Relaxed structures: P-6m2 ZrTe(10-10) on Fm-3m CaO(100)

4 cells of ZrTe(10-10) on 5 of CaO(100), with [0001] along [01-3]; the film is strained by +0.1% and −2.2% in the plane and +1.2% along its normal. The learned potential PET-MAD placed the film on the substrate, for up to three pairs of terminations. DFT then relaxed up to 6 Å on each side of the interface, with the rest of the substrate held and the rest of the film rigid, and the same atoms of each slab alone.

The interface (40 Ca, 40 O, 16 Te and 16 Zr atoms), relaxed in r2SCAN+rVV10:
112
Lattice="3.3892 6.7783 0 -6.7783 3.3892 0 0 0 44.8" pbc="T T F"
Ca -1.694 1.692 6.892
O -3.39 3.386 6.923
O -0.001 3.386 6.923
Ca -5.083 5.081 6.892
Ca -1.694 5.081 6.892
Ca 1.696 5.081 6.892
O -3.39 6.775 6.923
O -0.001 6.775 6.923
O 3.389 6.775 6.923
Ca -1.694 8.47 6.892
O -1.695 1.694 9.267
Ca -6.778 3.388 9.258
Ca -3.389 3.388 9.258
Ca 0.001 3.388 9.258
O -5.085 5.084 9.267
O -1.695 5.084 9.267
O 1.694 5.084 9.267
Ca -3.389 6.777 9.258
Ca 0.001 6.777 9.258
O -1.695 8.473 9.267
O 0 0 11.649
Ca -1.695 1.695 11.649
O -3.389 3.389 11.649
O 0 3.389 11.649
Ca -5.084 5.084 11.649
Ca -1.695 5.084 11.649
Ca 1.695 5.084 11.649
O -3.389 6.778 11.649
O 0 6.778 11.649
Ca -1.695 8.473 11.649
Ca 0 0 14.046
O -1.695 1.695 14.046
Ca -3.389 3.389 14.046
Ca 0 3.389 14.046
O -5.084 5.084 14.046
O -1.695 5.084 14.046
O 1.695 5.084 14.046
Ca -3.389 6.778 14.046
Ca 0 6.778 14.046
O -1.695 8.473 14.046
O 0 0 16.442
Ca -1.695 1.695 16.442
O -3.389 3.389 16.442
O 0 3.389 16.442
Ca -5.084 5.084 16.442
Ca -1.695 5.084 16.442
Ca 1.695 5.084 16.442
O -3.389 6.778 16.442
O 0 6.778 16.442
Ca -1.695 8.473 16.442
Ca 0 0 18.839
O -1.695 1.695 18.839
Ca -3.389 3.389 18.839
Ca 0 3.389 18.839
O -5.084 5.084 18.839
O -1.695 5.084 18.839
O 1.695 5.084 18.839
Ca -3.389 6.778 18.839
Ca 0 6.778 18.839
O -1.695 8.473 18.839
O 0.001 0.003 21.238
Ca -1.695 1.696 21.228
O -3.393 3.391 21.238
O 0.003 3.389 21.238
Ca -5.084 5.084 21.23
Ca -1.694 5.082 21.227
Ca 1.697 5.084 21.228
O -3.39 6.776 21.237
O 0 6.778 21.239
Ca -1.696 8.473 21.227
Ca -0.001 0.002 23.603
O -1.704 1.705 23.555
Ca -3.391 3.389 23.601
Ca 0.001 3.391 23.601
O -5.086 5.084 23.581
O -1.687 5.075 23.555
O 1.705 5.094 23.557
Ca -3.388 6.777 23.6
Ca 0 6.778 23.593
O -1.702 8.463 23.556
Te -0.945 0.876 26.92
Te -4.314 2.579 26.921
Te 0.745 4.285 26.922
Te -2.624 5.985 26.924
Zr -1.785 3.43 28.179
Zr -5.175 5.126 28.158
Zr -0.089 6.821 28.187
Zr -3.479 8.515 28.173
Te -6.019 3.434 30.343
Te -4.329 6.818 30.343
Te -2.631 1.738 30.355
Te -0.939 5.124 30.355
Zr -0.088 2.583 31.448
Zr -3.481 4.28 31.448
Zr 1.607 5.972 31.445
Zr -1.787 7.67 31.445
Te -0.938 0.889 33.658
Te -4.327 2.584 33.658
Te 0.757 4.279 33.658
Te -2.632 5.973 33.658
Zr -1.785 3.431 34.786
Zr -5.174 5.126 34.786
Zr -0.09 6.821 34.786
Zr -3.48 8.515 34.786
Te -2.633 1.739 37.009
Te -6.022 3.434 37.009
Te -0.939 5.128 37.009
Te -4.328 6.823 37.009
Zr -0.093 2.588 37.867
Zr -3.482 4.282 37.867
Zr 1.602 5.977 37.867
Zr -1.787 7.671 37.867

The strained slab of P-6m2 ZrTe(10-10) alone (16 Te and 16 Zr atoms), relaxed in r2SCAN+rVV10:
32
Lattice="3.3892 6.7783 0 -6.7783 3.3892 0 0 0 24" pbc="T T F"
Te -0.936 0.887 6.554
Te -4.325 2.582 6.554
Te 0.758 4.276 6.554
Te -2.631 5.971 6.554
Zr -1.784 3.429 7.804
Zr -5.173 5.124 7.804
Zr -0.089 6.818 7.804
Zr -3.478 8.513 7.804
Te -2.631 1.734 9.98
Te -6.02 3.429 9.98
Te -0.936 5.124 9.98
Te -4.325 6.818 9.98
Zr -0.089 2.582 11.077
Zr -3.478 4.276 11.077
Zr 1.606 5.971 11.077
Zr -1.783 7.665 11.077
Te -0.936 0.887 13.289
Te -4.325 2.582 13.289
Te 0.758 4.276 13.289
Te -2.631 5.971 13.289
Zr -1.784 3.429 14.417
Zr -5.173 5.124 14.417
Zr -0.089 6.818 14.417
Zr -3.478 8.513 14.417
Te -2.632 1.737 16.64
Te -6.021 3.432 16.64
Te -0.937 5.126 16.64
Te -4.326 6.821 16.64
Zr -0.091 2.585 17.499
Zr -3.48 4.28 17.499
Zr 1.603 5.974 17.499
Zr -1.786 7.669 17.499
